Relaxed surfaces of Sc4Sn4Co2Pd5 (P-42m)

Miller indices refer to the conventional cell with roughly a = 6.4 Å, c = 6.4 Å. A slab's termination, or an adsorbate's site, needn't be the most stable one. Unless it was free, the lattice is the bulk crystal's, which may come from another functional.

A (110) slab (12 Co, 30 Pd, 24 Sc and 24 Sn atoms), relaxed in r2SCAN with the first 30 atoms held:
90
Lattice="9.0967 0 0 0 12.9145 0 0 0 26.3258" pbc="T T F"
Sn 4.548 1.651 12.034
Sc 4.548 4.884 11.998
Sn 4.548 8.108 12.034
Sc 4.548 11.342 11.998
Pd 2.274 0 12.053
Pd 6.823 0 12.053
Sn 0 1.651 12.072
Co 2.274 3.229 12.053
Co 6.823 3.229 12.053
Sc 0 4.884 12.108
Pd 2.274 6.457 12.053
Pd 6.823 6.457 12.053
Sn 0 8.108 12.072
Co 2.274 9.686 12.053
Co 6.823 9.686 12.053
Sc 0 11.342 12.108
Pd 4.548 0 14.327
Sc 2.219 1.573 14.327
Sc 6.877 1.573 14.327
Pd 0 3.229 14.327
Pd 4.548 3.229 14.327
Sn 2.255 4.806 14.327
Sn 6.842 4.806 14.327
Pd 4.548 6.457 14.327
Sc 2.219 8.03 14.327
Sc 6.877 8.03 14.327
Pd 0 9.686 14.327
Pd 4.548 9.686 14.327
Sn 2.255 11.264 14.327
Sn 6.842 11.264 14.327
Sn 4.548 1.764 7.336
Sn 4.548 8.221 7.336
Sn 0 1.778 7.356
Sn 0 8.235 7.356
Sc 0 4.846 7.456
Sc 4.548 4.912 7.539
Sc 0 11.303 7.456
Sc 4.548 11.369 7.539
Pd 2.278 0.073 7.592
Pd 6.818 0.073 7.592
Pd 2.278 6.531 7.592
Pd 6.818 6.531 7.592
Co 2.287 3.15 7.689
Co 6.81 3.15 7.689
Co 2.287 9.607 7.689
Co 6.81 9.607 7.689
Pd 0 6.451 9.683
Pd 0 12.909 9.683
Sc 2.344 1.567 9.788
Sc 6.752 1.567 9.788
Pd 0 3.262 9.828
Pd 4.548 3.265 9.765
Sn 2.29 4.812 9.758
Sn 6.806 4.812 9.758
Sc 2.344 8.025 9.788
Sc 6.752 8.025 9.788
Pd 0 9.719 9.828
Pd 4.548 9.723 9.765
Sn 2.29 11.269 9.758
Sn 6.806 11.269 9.758
Sc 0 4.916 16.518
Sc 0 11.373 16.518
Pd 2.28 0.039 16.636
Pd 6.817 0.039 16.636
Sn 0 1.637 16.554
Sn 4.548 1.659 16.635
Co 2.268 3.243 16.615
Co 6.829 3.243 16.615
Pd 2.28 6.496 16.636
Pd 6.817 6.496 16.636
Sn 0 8.094 16.554
Sn 4.548 8.117 16.635
Co 2.268 9.7 16.615
Co 6.829 9.7 16.615
Sc 4.548 4.913 16.675
Sc 4.548 11.37 16.675
Pd 0 3.271 18.653
Pd 4.548 3.294 18.739
Pd 0 9.729 18.653
Pd 4.548 9.751 18.739
Sc 2.275 1.643 18.842
Sc 6.822 1.643 18.842
Pd 0 6.434 18.79
Sc 2.275 8.101 18.842
Sc 6.822 8.101 18.842
Pd 0 12.891 18.79
Sn 2.261 4.783 18.903
Sn 6.836 4.783 18.903
Sn 2.261 11.24 18.903
Sn 6.836 11.24 18.903

A (101) slab (12 Co, 30 Pd, 24 Sc and 24 Sn atoms), relaxed in r2SCAN with the first 30 atoms held:
90
Lattice="6.4323 0 0 0 18.2287 0 0 0 26.3849" pbc="T T F"
Sc 4.863 4.582 12.007
Sn 1.595 9.105 12.048
Sc 4.863 13.696 12.007
Sn 1.595 18.22 12.048
Sc 4.863 0.028 12.121
Pd 0 2.305 12.064
Pd 3.216 2.305 12.064
Sn 1.595 4.619 12.08
Pd 0 6.862 12.064
Co 3.216 6.862 12.064
Sc 4.863 9.143 12.121
Pd 0 11.419 12.064
Pd 3.216 11.419 12.064
Sn 1.595 13.733 12.08
Pd 0 15.977 12.064
Co 3.216 15.977 12.064
Pd 3.216 0.035 14.342
Sc 1.569 2.257 14.341
Co 0 4.592 14.342
Pd 3.216 4.592 14.342
Sc 1.569 6.928 14.344
Sn 4.838 6.855 14.307
Pd 3.216 9.15 14.342
Sc 1.569 11.371 14.341
Co 0 13.707 14.342
Pd 3.216 13.707 14.342
Sc 1.569 16.042 14.344
Sn 4.838 15.969 14.307
Sn 4.838 2.33 14.378
Sn 4.838 11.445 14.378
Sn 1.666 4.518 7.373
Sn 1.666 13.633 7.373
Sc 4.831 0.025 7.483
Sn 1.65 0.052 7.458
Sc 4.831 9.139 7.483
Sn 1.65 9.167 7.458
Pd 0.063 2.28 7.605
Sc 4.863 4.547 7.553
Pd 0.089 6.847 7.599
Pd 3.185 6.848 7.595
Pd 0.063 11.395 7.605
Sc 4.863 13.662 7.553
Pd 0.089 15.961 7.599
Pd 3.185 15.963 7.595
Co 3.118 2.311 7.716
Co 3.118 11.426 7.716
Co 0.001 0.001 9.747
Sn 4.842 2.272 9.737
Co 0.001 9.116 9.747
Sn 4.842 11.387 9.737
Pd 3.248 0.009 9.813
Sc 1.56 2.359 9.812
Pd 3.262 4.564 9.773
Sc 1.587 6.781 9.775
Sn 4.85 6.855 9.785
Pd 3.248 9.123 9.813
Sc 1.56 11.473 9.812
Pd 3.262 13.678 9.773
Sc 1.587 15.896 9.775
Sn 4.85 15.969 9.785
Sc 4.872 0.026 16.494
Sc 4.872 9.14 16.494
Sn 1.58 0.06 16.59
Pd 0.027 2.316 16.642
Co 3.23 2.318 16.647
Sn 1.602 4.557 16.631
Pd 0.033 6.852 16.637
Sn 1.58 9.174 16.59
Pd 0.027 11.431 16.642
Co 3.23 11.433 16.647
Sn 1.602 13.671 16.631
Pd 0.033 15.967 16.637
Sc 4.885 4.59 16.708
Pd 3.223 6.862 16.682
Sc 4.885 13.704 16.708
Pd 3.223 15.976 16.682
Pd 3.253 0.029 18.663
Co 6.335 0.015 18.673
Pd 3.253 9.143 18.663
Co 6.335 9.129 18.673
Pd 3.281 4.57 18.771
Pd 3.281 13.685 18.771
Sc 1.623 2.287 18.873
Sc 1.592 6.88 18.891
Sc 1.623 11.401 18.873
Sc 1.592 15.994 18.891
Sn 4.833 2.249 18.95
Sn 4.833 11.363 18.95
Sn 4.866 6.917 19.059
Sn 4.866 16.032 19.059

A (001) slab (8 Co, 20 Pd, 16 Sc and 16 Sn atoms), relaxed in r2SCAN:
60
Lattice="6.4323 0 0 0 12.8647 0 0 0 27.8145" pbc="T T F"
Pd 3.246 9.724 7.647
Pd 6.399 9.602 7.752
Pd 3.238 12.845 7.776
Sn 4.858 1.704 9.046
Sc 1.64 7.959 9.047
Sc 1.61 1.721 9.053
Sn 1.635 4.793 9.1
Sc 4.801 4.784 9.075
Sn 4.754 7.955 9.063
Sn 1.577 11.259 9.099
Sc 4.839 11.274 9.121
Pd 0.026 0.073 10.636
Pd 6.408 6.401 10.647
Co 3.203 0.076 10.676
Co 6.424 3.253 10.69
Co 3.227 6.375 10.687
Co 0.007 9.575 10.683
Pd 3.253 3.202 10.788
Pd 3.191 9.635 10.783
Sn 4.857 11.291 12.248
Sn 1.583 1.601 12.294
Sc 4.877 1.568 12.342
Sc 1.563 4.862 12.349
Sn 4.855 4.852 12.31
Sn 1.575 7.988 12.268
Sc 4.86 7.99 12.326
Sc 1.563 11.31 12.306
Pd 3.221 3.221 13.93
Pd 6.429 3.218 13.932
Pd 3.213 6.429 13.914
Pd 0.003 9.65 13.882
Pd 3.212 9.653 13.885
Pd 3.22 12.862 13.9
Sc 1.573 1.558 15.488
Sn 4.857 1.555 15.546
Sc 4.87 4.878 15.508
Sc 1.555 8 15.472
Sn 4.85 8.033 15.52
Sn 1.577 11.284 15.505
Sc 4.869 11.294 15.465
Sn 1.575 4.859 15.567
Pd 3.242 3.203 17.031
Pd 3.179 9.634 17.026
Co 6.425 3.143 17.132
Co 3.23 6.508 17.138
Co 0.008 9.685 17.124
Co 3.205 12.808 17.128
Pd 6.406 6.505 17.179
Pd 0.025 12.833 17.167
Sc 1.594 4.842 18.694
Sn 4.855 4.826 18.715
Sc 1.632 11.216 18.74
Sn 4.797 11.225 18.714
Sn 1.679 1.523 18.752
Sc 4.792 1.526 18.767
Sn 1.574 8.136 18.768
Sc 4.822 8.154 18.762
Pd 3.194 6.413 20.039
Pd 0.033 3.169 20.062
Pd 3.186 3.291 20.167

A (100) slab (8 Co, 20 Pd, 16 Sc and 16 Sn atoms), relaxed in r2SCAN:
60
Lattice="6.4323 0 0 0 12.9145 0 0 0 27.7647" pbc="T T F"
Pd 3.212 6.219 7.676
Pd 6.406 9.699 7.685
Co 3.195 3.373 7.909
Sn 1.623 8.042 8.919
Sn 1.563 1.74 8.998
Sc 4.789 1.674 9.024
Sc 4.787 8.056 8.997
Sc 1.636 11.281 9.02
Sn 4.782 11.312 9.006
Sc 1.56 4.803 9.129
Sn 4.948 4.751 9.086
Pd 3.174 0.069 10.566
Pd 6.398 6.538 10.625
Co 0.001 9.692 10.597
Pd 0.047 12.906 10.576
Co 6.416 3.176 10.748
Pd 3.247 6.428 10.708
Pd 3.167 9.632 10.67
Pd 3.257 3.253 10.809
Sc 4.86 11.35 12.242
Sc 1.581 1.569 12.325
Sn 4.861 1.614 12.318
Sn 1.566 4.827 12.33
Sc 1.561 8.024 12.285
Sn 4.826 8.119 12.297
Sn 1.604 11.273 12.262
Sc 4.874 4.905 12.358
Pd 0.005 9.693 13.846
Co 3.221 3.238 13.901
Pd 6.428 3.236 13.918
Pd 3.197 6.451 13.9
Co 3.211 9.695 13.862
Pd 3.235 12.909 13.863
Sc 4.851 8.026 15.438
Sn 1.571 8.072 15.445
Sn 4.866 11.284 15.433
Sc 1.559 11.362 15.405
Sc 4.872 1.566 15.478
Sn 1.606 1.662 15.466
Sn 4.829 4.816 15.501
Sc 1.572 4.893 15.522
Co 0.016 9.633 17.015
Pd 3.176 9.711 16.955
Pd 0.035 0.081 17.138
Pd 3.266 3.175 17.093
Pd 3.185 12.885 17.055
Co 6.431 3.235 17.166
Pd 6.386 6.448 17.188
Pd 3.258 6.527 17.197
Sc 4.873 11.261 18.634
Sc 4.796 4.824 18.743
Sc 1.643 8.131 18.739
Sn 1.484 11.208 18.678
Sc 1.645 1.598 18.766
Sn 4.81 1.585 18.844
Sn 1.65 4.854 18.757
Sn 4.868 8.198 18.766
Co 3.239 9.834 19.855
Pd 0.026 3.242 20.078
Pd 3.221 12.677 20.086
